Relaxed crystal structures

U3Os3Pt2Si (R3m), relaxed in r2SCAN:
{"group": "R3m", "cell": {"a": 5.496, "c": 36.431}, "sites": [["U", "3a", 0, 0, 0.0363], ["U", "3a", 0, 0, 0.9649], ["U", "3a", 0, 0, 0.8247], ["U", "3a", 0, 0, 0.5991], ["U", "3a", 0, 0, 0.7333], ["U", "3a", 0, 0, 0.5205], ["Os", "9b", 0.5017, 0.4983, 0.0011], ["Pt", "9b", 0.1662, 0.8338, 0.1082], ["Os", "9b", 0.8306, 0.1694, 0.2274], ["Pt", "3a", 0, 0, 0.1691], ["Si", "3a", 0, 0, 0.3874], ["Si", "3a", 0, 0, 0.2808]]}
